Relaxed structures: Pm-3m LuMg(100) on P-6m2 WN(10-10)

5 cells of LuMg(100) on 8 of WN(10-10), with [02-1] along [1-21-3]; the film is strained by −1.5% and −3.0% in the plane and +2.7% along its normal. The learned potential PET-MAD placed the film on the substrate, for up to three pairs of terminations. DFT then relaxed up to 6 Å on each side of the interface, with the rest of the substrate held and the rest of the film rigid, and the same atoms of each slab alone.

The interface (20 Lu, 20 Mg, 40 N and 40 W atoms), relaxed in r2SCAN+rVV10:
120
Lattice="5.6898 5.7755 0 -5.6898 5.7755 0 0 0 40.32" pbc="T T F"
W 0 2.885 7.271
W -2.845 5.773 7.271
W 0 5.773 7.271
W 2.845 5.773 7.271
W -2.845 8.661 7.271
W 0 8.661 7.271
W 2.845 8.661 7.271
W 0 11.549 7.271
N -1.422 1.442 7.982
N -1.422 4.33 7.982
N 1.423 4.33 7.982
N -4.266 7.217 7.982
N -1.422 7.217 7.982
N 1.423 7.217 7.982
N -1.422 10.105 7.982
N 1.423 10.105 7.982
W -1.424 2.886 9.637
W 1.421 2.886 9.637
W -4.269 5.774 9.637
W -1.424 5.774 9.637
W 1.421 5.774 9.637
W 4.265 5.774 9.637
W -1.424 8.662 9.637
W 1.421 8.662 9.637
N 0 1.445 10.481
N -2.845 4.333 10.481
N 0 4.333 10.481
N 2.845 4.333 10.481
N -2.845 7.221 10.481
N 0 7.221 10.481
N 2.845 7.221 10.481
N 0 10.109 10.481
W 0 0 12.115
W -2.845 2.888 12.115
W 0 2.888 12.115
W 2.845 2.888 12.115
W -2.845 5.776 12.115
W 0 5.776 12.115
W 2.845 5.776 12.115
W 0 8.663 12.115
N -1.422 1.444 12.936
N 1.422 1.444 12.936
N -4.267 4.332 12.936
N -1.422 4.332 12.936
N 1.422 4.332 12.936
N 4.267 4.332 12.936
N -1.422 7.219 12.936
N 1.422 7.219 12.936
W -1.438 2.891 14.612
W 1.427 2.874 14.574
W -4.271 5.789 14.575
W -1.407 5.77 14.612
W 1.423 5.762 14.589
W 4.245 5.786 14.563
W -1.401 8.653 14.564
W 1.42 8.679 14.59
N 2.851 4.287 15.31
N -0.006 10.156 15.313
N -0.003 1.462 15.366
N 0.007 4.291 15.381
N -2.851 4.37 15.382
N -2.841 7.199 15.366
N 0.024 7.21 15.365
N 2.82 7.23 15.366
W 2.829 5.754 16.968
W 5.658 5.789 16.979
W -2.813 8.65 16.974
W 0.014 8.685 16.969
W 0.006 2.878 17.064
W -2.848 5.783 17.065
W 0.008 5.77 17.052
W 2.837 8.668 17.053
N -1.422 4.33 17.755
N 1.459 4.274 17.797
N 4.265 4.335 17.808
N -4.302 4.385 17.794
N 4.22 7.188 17.792
N -1.372 7.254 17.798
N -4.266 7.216 17.974
N 1.426 7.214 17.966
Lu 1.838 3.14 19.656
Lu -4.666 5.492 19.663
Lu 3.138 6.796 19.658
Lu -0.256 7.615 19.657
Lu -1.411 4.323 19.861
Mg -0.265 1.983 21.746
Mg 0.904 5.476 21.74
Mg -2.555 6.659 21.745
Mg 1.971 8.934 21.739
Mg -1.412 10.091 21.666
Lu 2.005 3.171 23.626
Lu -1.41 4.32 23.638
Lu -4.823 5.466 23.622
Lu 3.149 6.635 23.625
Lu -0.276 7.778 23.625
Mg -0.271 2.009 25.487
Mg 0.867 5.474 25.487
Mg -2.547 6.629 25.487
Mg 2.005 8.939 25.487
Mg -1.409 10.094 25.487
Lu 2.005 3.164 27.391
Lu -1.409 4.319 27.391
Lu -4.823 5.474 27.391
Lu 3.143 6.629 27.391
Lu -0.271 7.784 27.391
Mg -0.27 2.005 29.251
Mg 0.868 5.47 29.251
Mg -2.546 6.625 29.251
Mg 2.006 8.936 29.251
Mg -1.408 10.091 29.251
Lu 2.006 3.161 31.147
Lu -1.408 4.316 31.147
Lu -4.822 5.471 31.147
Lu 3.144 6.626 31.147
Lu -0.27 7.782 31.147
Mg -0.272 2.003 33.106
Mg 0.866 5.468 33.106
Mg -2.548 6.623 33.106
Mg 2.004 8.934 33.106
Mg -1.41 10.089 33.106

The strained slab of Pm-3m LuMg(100) alone (20 Lu and 20 Mg atoms), relaxed in r2SCAN+rVV10:
40
Lattice="5.6898 5.7755 0 -5.6898 5.7755 0 0 0 26.88" pbc="T T F"
Lu 2.01 3.158 6.874
Lu -1.404 4.313 6.874
Lu -4.818 5.468 6.874
Lu 3.148 6.624 6.874
Lu -0.266 7.779 6.874
Mg -0.266 2.003 8.681
Mg 0.871 5.469 8.681
Mg -2.542 6.624 8.681
Mg 2.009 8.934 8.681
Mg -1.404 10.089 8.681
Lu 2.009 3.159 10.528
Lu -1.405 4.314 10.528
Lu -4.819 5.469 10.528
Lu 3.147 6.624 10.528
Lu -0.267 7.779 10.528
Mg -0.267 2.003 12.439
Mg 0.871 5.469 12.439
Mg -2.543 6.624 12.439
Mg 2.009 8.934 12.439
Mg -1.405 10.089 12.439
Lu 2.009 3.159 14.343
Lu -1.405 4.314 14.343
Lu -4.819 5.469 14.343
Lu 3.147 6.624 14.343
Lu -0.267 7.779 14.343
Mg -0.266 2 16.203
Mg 0.872 5.465 16.203
Mg -2.542 6.62 16.203
Mg 2.01 8.931 16.203
Mg -1.404 10.086 16.203
Lu 2.01 3.156 18.099
Lu -1.404 4.311 18.099
Lu -4.817 5.466 18.099
Lu 3.148 6.621 18.099
Lu -0.266 7.776 18.099
Mg -0.268 1.998 20.058
Mg 0.87 5.463 20.058
Mg -2.544 6.618 20.058
Mg 2.008 8.929 20.058
Mg -1.406 10.084 20.058
